Relaxed structures: amorphous SiO2/HfO2 with an oxide layer of 50% La and 50% V

Each slab has the added oxide between SiO2 below and HfO2 above. Learned potentials melted, quenched and relaxed it. DFT then relaxed only its middle, for up to 12 steps.

A slab (Hf24La4O112Si24V4), relaxed in r2SCAN:
168
Lattice="10.5 0 0 0 10.5 0 0 0 30" pbc="T T F"
O 4.976 3.59 5.411
O 7.311 4.863 5.463
O 5.118 6.359 5.471
O 6.064 8.851 5.523
O 5.819 0.955 5.612
O 8.28 0.032 5.744
O 8.697 2.614 5.717
O 0.345 1.408 5.79
O 3.318 1.573 5.889
Si 5.746 4.946 5.927
O 3.46 8.271 6.126
Si 6.719 10.214 6.148
Si 4.845 2.131 6.163
O 9.864 5.05 6.22
Si 5.002 7.804 6.201
Si 9.296 1.217 6.293
Si 8.514 4.124 6.275
Si 1.825 1.175 6.467
O 1.703 10.051 6.473
O 1.164 7.209 6.678
Si 2.095 8.552 6.953
Si 0.31 5.913 7.252
O 5.679 4.941 7.56
O 5.481 2.404 7.673
O 1.847 2.175 7.755
O 7.958 3.794 7.771
O 5.318 7.782 7.801
O 6.62 9.999 7.785
O 9.252 0.925 7.923
O 1.253 4.799 7.984
Si 6.4 3.652 8.244
O 9.771 6.56 8.277
O 2.117 8.838 8.551
Si 1.799 3.466 8.734
Si 5.643 9.071 8.734
O 8.858 8.914 8.952
O 4.357 10.012 9.052
Si 9.013 0.043 9.272
Si 9.241 7.455 9.482
O 3.063 3.912 9.636
O 6.357 3.697 9.841
Si 2.998 9.509 9.77
O 0.817 2.73 9.905
O 10.308 0.363 10.14
O 6.235 8.495 10.088
O 7.683 0.479 10.153
O 8.161 6.442 10.218
O 2.243 0.216 10.49
Si 0.996 1.328 10.818
O 10.164 7.53 10.856
O 3.736 8.743 11.095
Si 2.98 3.768 11.284
Si 6.061 3.648 11.425
Si 5.367 8.616 11.438
Si 9.134 6.42 11.554
Si 7.148 0.678 11.674
O 2.451 2.286 11.703
O 4.508 3.881 11.763
O 6.476 2.134 11.878
O 9.953 5.085 11.92
O 2.082 4.927 11.978
O 5.873 10.099 12.027
O 6.813 4.84 12.222
O 5.64 7.303 12.279
O 0.519 0.971 12.396
O 8.357 0.449 12.696
O 8.23 6.925 12.796
Si 0.762 5.13 12.908
La 3.501 0.595 12.968
Si 6.724 6.288 12.974
Si 9.834 0.412 13.39
O 0.686 6.593 13.639
O 10.095 9.362 13.82
O 0.654 3.936 13.986
O 4.679 2.034 14.258
O 6.342 6.262 14.51
O 4.278 8.563 14.596
O 9.855 1.395 14.68
V 10.369 7.805 14.702
O 8.5 3.871 14.813
O 3.864 5.664 14.923
O 2.658 0.762 15.052
V 9.958 3.156 15.067
V 4.697 7.1 15.359
O 9.146 7.131 15.566
V 3.843 1.895 15.733
O 0.931 8.213 15.896
O 2.875 3.214 16.177
La 7.376 5.337 16.516
O 10.364 3.489 16.622
La 2.961 9.437 16.639
O 3.361 7.172 16.694
O 4.631 0.81 16.824
O 5.804 7.247 16.755
Hf 3.363 5.077 16.898
O 5.254 4.226 16.991
O 1.635 5.237 18.114
La 0.131 7.446 18.349
O 9.279 5.425 18.454
O 1.505 9.524 18.452
O 1.387 2.095 18.665
O 9.389 2.124 18.742
O 6.633 2.213 18.655
O 6.673 5.693 18.713
O 4.114 9.199 18.673
O 6.579 9.247 18.672
O 9.361 9.415 18.654
Hf 0.175 3.805 18.85
O 4.13 5.665 18.753
O 4.133 2.273 18.877
Hf 5.448 0.515 19.001
Hf 5.5 7.501 18.976
Hf 0.156 0.483 19.148
Hf 5.459 3.876 19.093
O 1.704 7.394 20.073
Hf 8.018 2.204 20.225
Hf 2.75 5.667 20.238
Hf 8.13 5.695 20.215
Hf 2.759 9.183 20.214
Hf 8.033 9.204 20.181
Hf 2.722 2.195 20.254
O 1.597 3.981 20.375
O 6.901 7.454 20.419
O 6.895 0.469 20.457
O 6.933 3.95 20.507
O 1.613 0.405 20.584
O 4.17 0.406 20.631
O 9.473 3.96 20.617
O 9.397 7.397 20.555
O 4.189 7.468 20.642
O 9.406 0.453 20.733
O 4.147 3.998 20.717
O 3.027 2.197 22.339
O 8.278 2.193 22.338
O 3.03 5.69 22.333
O 8.277 5.695 22.333
O 3.027 9.207 22.331
O 8.275 9.206 22.329
O 0.302 2.196 22.537
O 5.553 2.192 22.527
O 0.3 5.693 22.53
O 5.551 5.688 22.534
O 0.3 9.197 22.527
O 5.549 9.192 22.531
Hf 4.434 0.443 22.819
Hf 9.684 0.446 22.822
Hf 4.434 3.939 22.824
Hf 9.686 3.942 22.825
Hf 4.44 7.441 22.821
Hf 9.687 7.445 22.817
Hf 1.771 2.194 23.924
Hf 7.018 2.19 23.92
Hf 1.772 5.693 23.916
Hf 7.022 5.689 23.919
Hf 1.771 9.197 23.915
Hf 7.022 9.194 23.916
O 0.618 0.443 24.348
O 3.06 0.446 24.293
O 5.867 0.443 24.345
O 8.309 0.442 24.294
O 3.062 3.944 24.297
O 5.87 3.938 24.349
O 8.31 3.944 24.293
O 0.625 7.445 24.339
O 3.064 7.446 24.286
O 5.875 7.44 24.345
O 8.314 7.446 24.287
O 0.621 3.946 24.351

A slab (Hf24La4O112Si24V4), relaxed in r2SCAN:
168
Lattice="10.5 0 0 0 10.5 0 0 0 31" pbc="T T F"
O 4.485 0.013 5.385
O 4.401 7.62 5.447
O 4.502 2.638 5.931
O 2.312 8.982 6.025
Si 3.951 9.093 5.983
O 3.802 5.15 6.127
Si 5.057 1.201 6.382
O 6.688 1.162 6.546
Si 4.222 6.594 6.728
O 2.048 3.235 6.759
Si 3.596 3.694 6.775
O 0.42 6.954 7.161
Si 1.615 8.083 7.234
O 8.996 0.065 7.433
O 10.227 4.294 7.384
O 4.698 9.013 7.447
O 5.656 6.439 7.47
O 2.917 7.122 7.643
O 8.428 6.353 7.66
Si 7.608 0.792 7.863
O 4.47 0.941 7.899
Si 0.862 3.185 7.859
Si 9.959 5.845 7.9
O 0.477 1.61 8.042
O 0.916 9.347 8.035
Si 10.395 0.1 8.296
O 4.059 3.789 8.323
Si 6.963 6.134 8.362
Si 5.059 10.08 8.595
O 8.03 2.126 8.734
O 6.933 4.547 8.653
O 6.671 10.283 8.761
O 1.39 3.783 9.286
O 9.907 6.02 9.536
Si 7.171 3.246 9.572
O 7.309 7.024 9.694
Si 4.095 3.043 9.777
O 10.062 10.436 9.847
O 3.282 1.627 10.089
O 5.679 2.736 10.089
O 4.676 9.601 10.078
Si 8.815 6.91 10.398
O 9.55 8.259 10.803
O 8.048 3.633 10.88
Si 1.678 3.964 10.879
O 3.354 3.991 10.9
O 1.552 10.318 11.235
Si 2.265 1.236 11.308
Si 5.562 9.094 11.345
Si 10.494 9.586 11.261
O 1.192 2.475 11.504
O 7.093 9.599 11.458
O 5.343 7.494 11.636
O 0.973 5.086 11.712
O 8.422 6.103 11.788
O 9.511 0.079 12.217
Si 7.758 4.629 12.167
O 6.258 4.439 12.643
O 0.625 8.536 12.592
O 3.122 1.321 12.723
O 4.812 9.522 12.747
Si 7.951 10.267 12.663
O 3.036 7.461 13.022
O 7.378 1.225 13.058
Si 4.588 7.878 13.06
O 8.79 4.217 13.355
La 9.739 2.196 13.539
La 5.352 2.558 13.517
La 10.444 5.981 13.533
Si 1.815 8.336 13.684
O 8.228 9.233 13.908
Si 2.608 0.736 14.197
O 2.539 9.641 14.26
O 5.387 7.464 14.366
O 1.104 1.228 14.531
O 1.387 4.27 14.47
O 1.2 7.425 14.862
O 3.812 1.227 15.136
O 4.162 4.01 15.377
O 8.596 0.715 15.539
O 6.723 2.845 15.501
Si 8.719 9.553 15.458
V 2.377 4.094 15.826
O 6.099 0.081 15.969
O 10.251 9.521 16.027
O 9.775 2.843 16.098
O 9.661 5.606 16.085
Hf 5.927 7.888 16.189
O 7.808 8.554 16.311
V 6.999 1.393 16.476
Hf 0.342 1.002 16.638
O 1.834 2.729 16.604
Hf 5.57 4.171 16.843
O 5.938 6.072 16.798
O 4.358 8.823 16.864
Hf 4.107 0.238 17.003
V 9.418 4.254 17.033
O 2.091 5.298 17.021
O 2.116 0.165 17.118
La 0.783 7.544 17.353
O 5.464 1.993 17.539
O 7.753 4.127 17.802
O 7.917 1.282 17.913
O 4.262 4.147 18.295
O 10.483 4.261 18.328
O 0.062 0.826 18.572
O 9.445 7.503 18.575
O 4.077 0.29 19.048
O 2.607 2.332 19.047
Hf 2.064 4.293 19.1
O 1.928 8.922 19.163
O 6.877 9.341 19.216
O 1.827 6.36 19.442
Hf 1.864 0.442 19.457
Hf 4.628 2.44 19.541
Hf 7.996 0.589 19.79
O 6.858 6.101 19.763
O 4.286 7.797 19.788
Hf 7.848 4.201 19.882
Hf 8.09 7.809 19.883
O 6.11 1.079 20.43
V 2.359 7.692 20.389
O 6.026 3.666 20.545
O 8.745 2.31 20.605
O 3.492 4.694 20.604
Hf 5.173 9.555 20.572
O 9.006 9.665 20.71
O 1.085 3.511 20.843
O 9.239 5.135 20.755
Hf 5.064 6.151 20.809
O 1.047 0.631 21.268
O 1.007 7.947 21.349
O 3.751 2.128 21.372
O 6.244 8.055 21.485
O 3.433 9.893 21.518
O 8.848 7.366 21.754
Hf 10.362 2.185 22.011
O 3.377 7.105 21.951
Hf 2.587 3.819 22.307
Hf 10.018 5.667 22.541
Hf 9.912 9.075 22.547
Hf 5.309 2.015 22.606
O 5.916 5.798 22.587
O 6.086 0.038 22.691
O 1.541 5.408 22.836
Hf 2.445 0.317 23.071
O 9.635 3.742 23.117
O 9.593 0.574 23.213
O 1.693 2.245 23.243
Hf 7.307 7.36 23.152
O 4.327 3.869 23.345
O 7.115 2.449 23.409
O 1.159 9.372 23.374
O 0.073 7.283 23.622
Hf 2.164 7.441 23.626
O 8.249 9.04 23.769
O 4.161 1.06 23.895
O 8.371 5.782 23.858
Hf 7.883 0.698 24.329
O 3.281 9.174 24.326
Hf 5.201 9.625 24.308
Hf 4.968 5.582 24.368
Hf 8.007 3.825 24.543
O 5.766 7.653 24.478
O 3.214 6.314 24.87
O 6.353 4.584 25.342
O 8.605 2.169 25.448
O 6.441 0.006 25.498

A slab (Hf24La4O112Si24V4), relaxed in r2SCAN:
168
Lattice="10.5 0 0 0 10.5 0 0 0 30" pbc="T T F"
O 0.985 2.749 5.354
O 1.237 5.369 5.48
O 4.037 5.784 5.552
O 2.121 0.061 5.728
O 10.129 0.573 5.729
O 2.299 7.861 5.705
O 9.185 4.072 5.936
O 6.572 4.59 6.039
Si 2.515 6.272 6.028
O 8.583 8.67 6.033
Si 1.067 1.28 6.063
O 7.373 2.01 6.116
Si 0.334 4.105 6.051
O 6.233 7.219 6.099
Si 5.492 5.781 6.365
Si 7.741 3.559 6.567
Si 1.964 9.177 6.603
Si 9.562 9.841 6.641
O 6.373 9.893 6.573
Si 7.108 8.425 6.732
Si 7.122 0.737 7.131
O 0.416 9.106 7.153
O 1.441 1.63 7.632
O 2.531 6.176 7.646
O 8.574 0.166 7.658
O 0.587 4.054 7.652
O 5.068 5.57 7.926
O 2.905 9.26 7.929
O 7.752 3.458 8.223
O 3.155 3.699 8.196
O 7.347 8.009 8.291
O 6.284 1.317 8.387
Si 1.657 3.068 8.368
Si 3.575 5.255 8.48
Si 7.031 2.473 9.293
Si 2.86 9.412 9.547
O 1.249 2.94 9.916
Si 7.107 7.787 9.86
O 1.907 0.16 10.026
O 3.297 5.554 10.032
O 5.986 3.452 10.052
O 2.088 8.116 10.196
O 8.073 1.767 10.298
O 4.292 9.581 10.293
O 8.19 6.673 10.379
O 5.637 7.354 10.49
O 7.016 9.261 10.595
O 3.694 2.637 10.842
Si 2.165 2.869 11.226
Si 5.491 8.889 11.202
O 10.07 0.21 11.381
Si 5.068 3.338 11.367
Si 1.183 0.236 11.481
Si 8.887 1.344 11.646
Si 3.208 5.431 11.631
Si 1.794 8.002 11.783
O 2.036 4.302 12.028
V 8.223 5.896 11.98
O 4.58 4.724 12.102
O 0.285 7.583 12.117
O 1.666 1.65 12.193
O 9.602 2.609 12.276
O 7.074 4.869 12.259
O 2.811 6.836 12.341
O 5.719 2.299 12.359
O 1.851 9.532 12.382
O 7.795 0.746 12.747
O 9.773 5.359 12.753
O 5.402 9.003 12.779
O 8.335 7.289 13.123
Si 9.958 6.924 13.336
Si 6.713 1.738 13.471
La 0.356 3.186 14.022
O 7.465 2.911 14.304
O 5.787 1.055 14.623
O 0.055 7.088 14.768
La 6.421 9.169 14.95
O 2.588 2.992 15.116
O 10.221 1.49 15.644
O 9.937 4.572 15.677
O 9.164 9.191 15.884
La 3.162 0.839 16.063
Hf 6.738 2.611 16.107
O 7.928 6.661 16.081
O 7.738 0.756 16.204
O 6.061 4.608 16.164
O 5.358 7.091 16.172
O 4.582 9.547 16.247
V 9.353 0.321 16.538
La 3.53 4.617 16.484
Hf 9.725 7.363 16.629
Si 6.548 6.078 16.666
O 4.809 2.464 16.897
O 1.009 10.185 16.947
O 1.316 7.494 16.998
O 8.276 3.322 17.242
O 1.342 3.882 17.332
V 10.082 4.113 17.265
Hf 4.725 8.218 17.881
V 1.254 8.871 17.992
O 9.884 5.664 18.076
O 6.469 9.036 18.231
O 9.309 0.555 18.292
O 6.538 6.187 18.285
O 3.538 6.462 18.287
O 2.994 9.232 18.283
O 10.007 8.463 18.404
O 3.042 1.306 18.547
O 6.588 1.249 18.66
O 10.175 2.846 18.69
Hf 4.884 2.355 18.968
O 3.481 3.874 19.067
Hf 8.171 2.551 19.201
Hf 1.603 2.763 19.205
O 6.295 3.649 19.497
O 1.209 9.435 19.89
Hf 6.481 10.071 19.943
Hf 6.803 5.502 20.149
Hf 3.054 5.674 20.054
O 4.687 9.128 20.072
Hf 9.764 10.117 20.127
Hf 3.03 10.354 20.123
O 8.583 4.239 20.197
Hf 10.135 5.623 20.228
O 1.302 4.344 20.284
O 8.163 9.17 20.433
O 4.75 1.198 20.599
O 1.456 1.377 20.63
O 4.922 6.246 20.649
O 1.364 6.755 20.586
O 8.515 1.259 20.657
O 8.432 6.642 20.651
O 3.117 0.09 22.277
O 6.626 0.093 22.275
O 10.127 0.093 22.271
O 3.115 5.342 22.279
O 6.624 5.347 22.275
O 10.122 5.346 22.282
O 3.12 2.614 22.477
O 6.622 2.618 22.467
O 10.121 2.62 22.469
O 3.13 7.867 22.474
O 6.629 7.87 22.466
O 10.132 7.868 22.474
Hf 1.369 1.5 22.76
Hf 4.872 1.502 22.763
Hf 8.374 1.502 22.756
Hf 1.379 6.75 22.767
Hf 4.879 6.753 22.761
Hf 8.379 6.753 22.762
Hf 3.121 4.085 23.863
Hf 6.624 4.087 23.857
Hf 10.121 4.086 23.862
Hf 3.13 9.336 23.863
Hf 6.631 9.335 23.858
Hf 10.132 9.338 23.858
O 1.373 0.125 24.232
O 4.875 0.127 24.231
O 8.383 0.127 24.226
O 1.373 5.375 24.239
O 4.871 5.377 24.229
O 8.37 5.379 24.234
O 1.367 2.934 24.289
O 4.875 2.938 24.288
O 8.37 2.936 24.285
O 1.383 8.183 24.295
O 4.885 8.185 24.289
O 8.378 8.186 24.287

A slab (Hf24La4O112Si24V4), relaxed in r2SCAN:
168
Lattice="10.5 0 0 0 10.5 0 0 0 30" pbc="T T F"
O 3.092 10.142 5.342
O 5.09 1.649 5.359
O 2.459 2.173 5.375
O 7.808 2.2 5.624
O 2.63 7.328 5.649
Si 3.602 1.123 5.845
O 10.441 2.784 5.939
O 6.095 4.151 5.886
O 2.141 4.635 6.033
O 9.418 0.23 6.103
Si 6.279 2.517 6.076
O 0.182 6.115 6.095
Si 3.26 8.761 6.192
Si 1.507 3.139 6.272
Si 9.194 1.832 6.401
Si 1.749 6.162 6.425
O 4.846 8.746 6.416
O 8.343 5.433 6.532
O 9.32 8.074 6.659
O 6.265 6.781 6.832
Si 6.777 5.261 6.876
Si 9.443 6.507 7.031
O 7.219 9.412 6.954
Si 8.832 9.543 7.055
Si 6.088 8.315 7.322
O 3.617 1.126 7.476
O 6.202 2.205 7.675
O 2.619 8.9 7.67
O 1.699 2.822 7.867
O 8.988 1.961 8.026
O 1.749 6.509 8.033
O 6.53 4.688 8.376
Si 3.077 2.262 8.503
O 4.138 3.494 8.603
O 9.324 9.931 8.554
O 9.465 6.393 8.662
Si 2.61 7.685 8.744
Si 5.746 3.326 8.753
O 5.972 8.357 8.955
O 3.969 6.852 9.058
Si 9.172 0.909 9.235
O 2.959 1.576 9.949
O 0.008 1.393 10.014
Si 5.174 7.362 10.006
O 2.109 8.39 10.097
O 7.969 0.847 10.333
O 6.306 3.3 10.255
Si 9.351 6.362 10.295
O 5.957 6.104 10.615
O 8.827 7.872 10.679
O 8.315 5.182 10.785
Si 6.75 4.731 10.992
O 0.231 6.196 11.203
O 4.46 8.116 11.261
Si 3.038 1.328 11.548
Si 2.93 8.663 11.479
Si 0.167 1.034 11.586
O 0.053 9.886 11.589
O 3.173 10.224 11.833
Si 9.326 8.859 11.862
Si 7.936 0.852 11.988
O 1.544 1.641 12.151
O 4.184 2.27 12.17
O 9.36 1.556 12.394
O 8.056 9.733 12.401
O 6.635 1.567 12.537
O 6.276 4.229 12.455
O 2.02 7.844 12.567
Si 0.69 6.817 12.675
Si 5.59 2.777 12.905
O 9.873 7.835 13.024
O 0.947 5.953 13.969
O 5.302 3.006 14.44
O 8.045 0.692 14.779
O 8.935 3.393 14.853
La 8.198 8.197 15.148
O 10.3 9.499 15.315
O 3.874 7.127 15.516
V 8.586 1.962 15.652
La 1.564 7.706 15.741
O 9.619 6.676 15.993
O 5.193 0.824 16.116
O 6.081 8.444 16.172
La 10.48 4.652 16.28
O 10.132 1.49 16.423
La 5.384 3.515 16.573
O 5.952 5.791 16.649
V 5.043 7.241 16.69
O 2.955 9.602 16.806
V 10.002 10.2 16.839
V 3.803 0.637 16.887
O 3.009 2.182 16.915
O 7.523 2.387 17.008
O 1.877 5.818 16.994
O 8.442 9.434 17.087
O 0.581 9.303 17.73
O 4.105 7.419 18.318
O 4.115 0.61 18.632
O 3.972 4.061 18.649
O 9.207 4.235 18.602
O 9.281 0.6 18.747
O 1.383 3.966 18.787
O 6.663 4.058 18.893
Hf 2.608 5.726 18.91
O 9.192 7.472 18.887
O 6.719 7.557 18.889
O 6.772 0.531 18.961
O 1.608 0.67 18.988
O 1.641 7.536 19.045
Hf 2.566 9.325 18.974
Hf 7.932 2.291 19.081
Hf 2.687 2.396 19.114
Hf 7.981 5.834 19.246
Hf 8 9.281 19.157
Hf 0.077 0.597 20.348
Hf 0.021 4.077 20.334
Hf 5.26 4.091 20.348
Hf 5.273 7.547 20.29
O 4.118 9.262 20.319
Hf 5.36 0.539 20.367
O 4.126 5.86 20.425
Hf 0.069 7.562 20.364
O 4.152 2.299 20.521
O 9.385 2.368 20.514
O 9.403 9.341 20.596
O 1.397 5.726 20.719
O 9.351 5.771 20.704
O 6.666 2.31 20.787
O 1.413 2.387 20.81
O 6.646 5.805 20.816
O 6.633 9.292 20.82
O 1.395 9.353 20.765
O 0.255 0.57 22.459
O 5.504 0.565 22.47
O 0.25 4.066 22.459
O 5.5 4.06 22.472
O 0.252 7.568 22.46
O 5.501 7.556 22.472
O 2.784 0.565 22.654
O 8.032 0.563 22.664
O 2.78 4.069 22.657
O 8.027 4.06 22.672
O 2.781 7.567 22.656
O 8.03 7.562 22.667
Hf 1.666 2.316 22.938
Hf 1.665 5.817 22.94
Hf 1.667 9.317 22.94
Hf 6.915 2.31 22.959
Hf 6.915 5.811 22.959
Hf 6.919 9.312 22.954
Hf 9.508 0.564 24.049
Hf 4.25 0.563 24.051
Hf 4.248 4.064 24.053
Hf 9.507 4.061 24.051
Hf 4.249 7.563 24.053
Hf 9.505 7.563 24.05
O 0.303 2.316 24.416
O 5.545 2.311 24.431
O 0.301 5.814 24.417
O 5.546 5.809 24.431
O 0.301 9.319 24.415
O 5.545 9.313 24.422
O 3.103 2.316 24.467
O 8.36 2.31 24.484
O 3.103 5.818 24.472
O 8.361 5.814 24.48
O 3.102 9.315 24.475
O 8.359 9.315 24.481

A slab (Hf24La4O112Si24V4), relaxed in r2SCAN:
168
Lattice="10.5 0 0 0 10.5 0 0 0 30" pbc="T T F"
O 4.387 8.602 5.319
O 2.157 7.042 5.459
O 7.006 9.18 5.484
O 1.742 9.541 5.537
O 4.971 0.527 5.729
O 9.665 8.575 5.746
Si 2.89 8.423 5.894
Si 5.517 9.542 6.035
O 10.315 5.756 6.138
O 5.868 2.868 6.173
O 2.182 4.626 6.198
O 7.888 6.806 6.242
O 10.125 0.453 6.266
O 8.047 4.34 6.343
Si 8.16 8.385 6.317
Si 1.388 6 6.436
Si 0.329 9.527 6.356
O 3.144 2.26 6.481
Si 4.702 1.822 6.64
O 0.4 2.81 6.657
Si 8.85 5.644 6.807
Si 1.938 3.24 6.961
Si 7.188 3.207 7.065
Si 9.874 1.693 7.238
O 8.286 2.009 7.221
O 3.113 8.473 7.511
O 5.635 9.435 7.649
O 8.072 8.752 7.912
O 0.643 9.047 7.894
O 1.496 6.551 7.967
O 4.987 1.571 8.232
O 8.966 5.626 8.43
Si 1.843 8.073 8.435
O 1.97 3.516 8.546
O 6.578 3.609 8.535
O 10.328 1.296 8.723
Si 6.776 9.222 8.775
Si 5.416 2.739 9.296
O 7.099 0.09 9.532
O 4.114 3.523 9.82
O 6.536 8.081 9.875
O 2.236 8.42 9.916
Si 2.558 3.111 9.986
Si 9.051 5.221 10.039
O 2.138 1.518 10.121
Si 0.55 1.116 10.163
O 8.673 3.662 10.369
O 5.913 2.087 10.672
O 0.188 10.136 10.673
O 10.488 5.539 10.762
O 7.9 6.054 10.825
Si 6.714 0.735 10.951
Si 7.451 7.559 11.12
O 10.465 2.102 11.304
O 1.948 3.872 11.265
O 2.502 6.316 11.39
Si 2.407 7.908 11.418
O 8.82 8.415 11.378
O 8.089 1.213 11.614
Si 8.959 2.583 11.557
Si 1.296 5.279 11.753
O 5.84 10.22 11.831
Si 10.179 9.176 11.857
O 3.766 8.542 12.008
O 0.998 8.253 12.175
O 6.38 7.688 12.34
Si 5.267 8.874 12.519
O 8.776 3.196 13.034
O 1.026 5.462 13.342
O 9.832 9.918 13.256
O 6.296 2.572 14.089
O 5.136 9.164 14.092
Si 7.911 2.783 14.369
O 3.666 2.062 14.929
O 1.231 8.755 14.921
V 0.007 9.936 14.903
O 8.481 1.486 15.131
Hf 1.283 6.619 15.11
O 4.094 6.879 15.232
O 0.833 0.871 15.297
O 8.133 4.061 15.297
V 5.076 2.801 15.366
V 5.298 8.083 15.523
O 6.964 7.805 15.551
La 0.359 3.368 15.783
O 10.098 6.159 15.781
O 4.91 4.38 15.926
O 2.131 4.985 15.952
O 9.405 9.49 16.081
La 7.32 10.45 16.5
La 2.866 0.41 16.581
O 5.014 9.414 16.568
La 7.984 5.737 16.679
O 5.591 1.911 16.784
Hf 3.673 5.733 17.033
O 2.236 7.366 16.953
O 1.964 2.414 17.213
O 5.448 6.759 17.405
O 9.683 3.79 17.633
O 1.18 9.911 18.502
O 7.453 1.391 18.585
O 4.051 3.984 18.579
O 3.861 1.287 18.746
O 7.133 4.019 18.661
O 7.066 9.263 18.652
Hf 1.995 8.073 18.814
Hf 5.666 2.521 18.877
O 3.906 9.02 18.875
O 7.873 6.725 18.987
Hf 5.62 7.907 19.038
Hf 9.027 2.663 19.118
O 3.245 6.41 19.106
O 0.236 7.086 19.145
Hf 2.303 2.577 19.177
O 0.404 1.968 19.306
V 9.253 7.327 19.915
Hf 0.528 0.148 20.335
Hf 7.338 10.449 20.293
O 5.671 1.12 20.411
Hf 3.973 5.061 20.386
Hf 7.326 5.118 20.389
O 5.651 6.357 20.366
Hf 3.911 10.406 20.381
O 9.09 0.886 20.465
O 2.275 1.116 20.692
O 5.619 3.775 20.742
O 2.347 3.905 20.702
O 9.117 8.907 20.671
O 8.799 3.699 20.753
O 2.078 9 20.788
O 5.635 9.08 20.834
O 9.069 6.255 21.12
O 0.361 4.948 22.471
O 3.861 4.949 22.473
O 7.363 4.946 22.472
O 0.369 10.2 22.467
O 3.868 10.194 22.468
O 7.362 10.198 22.47
O 0.362 2.423 22.665
O 3.864 2.421 22.658
O 7.359 2.42 22.663
O 0.358 7.672 22.666
O 3.862 7.67 22.668
O 7.366 7.668 22.66
Hf 2.113 3.538 22.951
Hf 5.611 3.54 22.953
Hf 9.11 3.538 22.953
Hf 2.111 8.786 22.951
Hf 5.615 8.786 22.952
Hf 9.111 8.788 22.951
Hf 3.864 0.95 24.049
Hf 0.363 0.951 24.051
Hf 7.361 0.953 24.054
Hf 0.357 6.2 24.056
Hf 3.859 6.2 24.058
Hf 7.362 6.202 24.055
O 2.109 4.904 24.427
O 5.609 4.908 24.428
O 9.11 4.908 24.427
O 2.116 10.155 24.422
O 5.615 10.157 24.424
O 9.116 10.161 24.419
O 2.116 2.096 24.474
O 5.61 2.101 24.481
O 9.11 2.101 24.48
O 2.106 7.347 24.48
O 5.615 7.349 24.479
O 9.108 7.353 24.486
